Relaxed point defects in TeZrO5 (C2/c)

Each is one defect in a periodic cell, named by the atoms that it adds and removes. Nearby atoms may have rearranged, and its site needn't be the most stable one. Unless it was free, the lattice is the bulk crystal's, which may come from another functional.

One O vacancy (O59Te12Zr12), relaxed in r2SCAN:
83
Lattice="7.4172 3.1115 -6.6832 -8.5471 6.223 0.0306 -7.4172 15.5575 6.6832" pbc="T T T"
O -1.951 8.679 -5.022
O 2.375 5.542 -4.922
O 4.161 3.21 -4.154
O -0.095 6.357 -4.176
O 1.761 8.101 -3.572
O -2.533 11.214 -3.574
Te 1.52 12.445 -3.356
Te -2.807 15.562 -3.362
Te 1.565 6.212 -3.326
Te -2.71 9.325 -3.33
O 1.334 4.336 -3.062
O -2.897 7.443 -3.105
O 1.316 10.578 -3.101
O -2.968 13.687 -3.113
O -1.044 9.203 -2.516
O -1.105 15.402 -2.522
O -5.346 18.542 -2.509
O -5.33 12.31 -2.427
Zr 0.772 2.888 -1.666
O 0.78 6.854 -1.66
Zr 0.781 9.102 -1.684
O -3.479 9.978 -1.653
Zr -3.505 12.211 -1.659
O 0.793 13.095 -1.658
Zr 0.592 15.303 -1.75
O -3.512 16.174 -1.664
Zr -3.487 6 -1.64
Zr -3.547 18.45 -1.623
O -1.658 12.315 -0.86
O -1.653 18.417 -0.89
O -1.659 6.106 -0.848
O -5.949 9.22 -0.815
O -5.947 15.367 -0.823
O 0.167 4.334 -0.214
O -4.062 7.497 -0.228
O 0.217 10.561 -0.221
O -4.061 13.654 -0.19
O -4.082 19.785 -0.176
O -8.222 22.988 -0.235
Te -0.012 6.225 0.003
Te -4.283 9.354 0.009
Te -0.011 12.44 0
Te -4.288 15.533 0.016
O -0.293 1.864 0.198
O -4.459 5.127 0.206
O -4.491 11.234 0.235
O -0.213 14.347 0.175
O -4.536 17.393 0.248
O -8.764 14.335 0.251
O -2.718 3.254 0.797
O -2.611 15.69 0.814
O -6.948 6.393 0.871
O -2.626 9.502 0.859
O -6.913 12.571 0.902
O -6.905 18.848 0.864
Zr -5.107 6.455 1.62
Zr -9.433 9.55 1.643
O -5.106 8.723 1.663
O -9.401 11.816 1.684
Zr -5.057 12.669 1.682
O -5.079 14.893 1.69
Zr -9.344 15.777 1.699
O -9.363 18.029 1.681
Zr -5.062 18.894 1.685
Zr -9.341 21.994 1.708
O -3.322 6.4 2.506
O -7.572 9.509 2.52
O -3.258 12.564 2.525
O -7.521 15.639 2.547
O -9.923 14.299 3.103
O -5.668 17.432 3.114
O -9.899 20.541 3.07
O -5.677 11.243 3.174
Te -5.848 15.556 3.359
Te -10.119 18.668 3.364
O -10.333 16.78 3.605
O -6.016 13.658 3.663
O -8.439 18.51 4.149
O -12.721 21.654 4.184
O -6.62 16.194 5.025
O -10.841 19.352 4.995
Te -11.829 18.68 6.641
Te -7.448 15.542 6.656
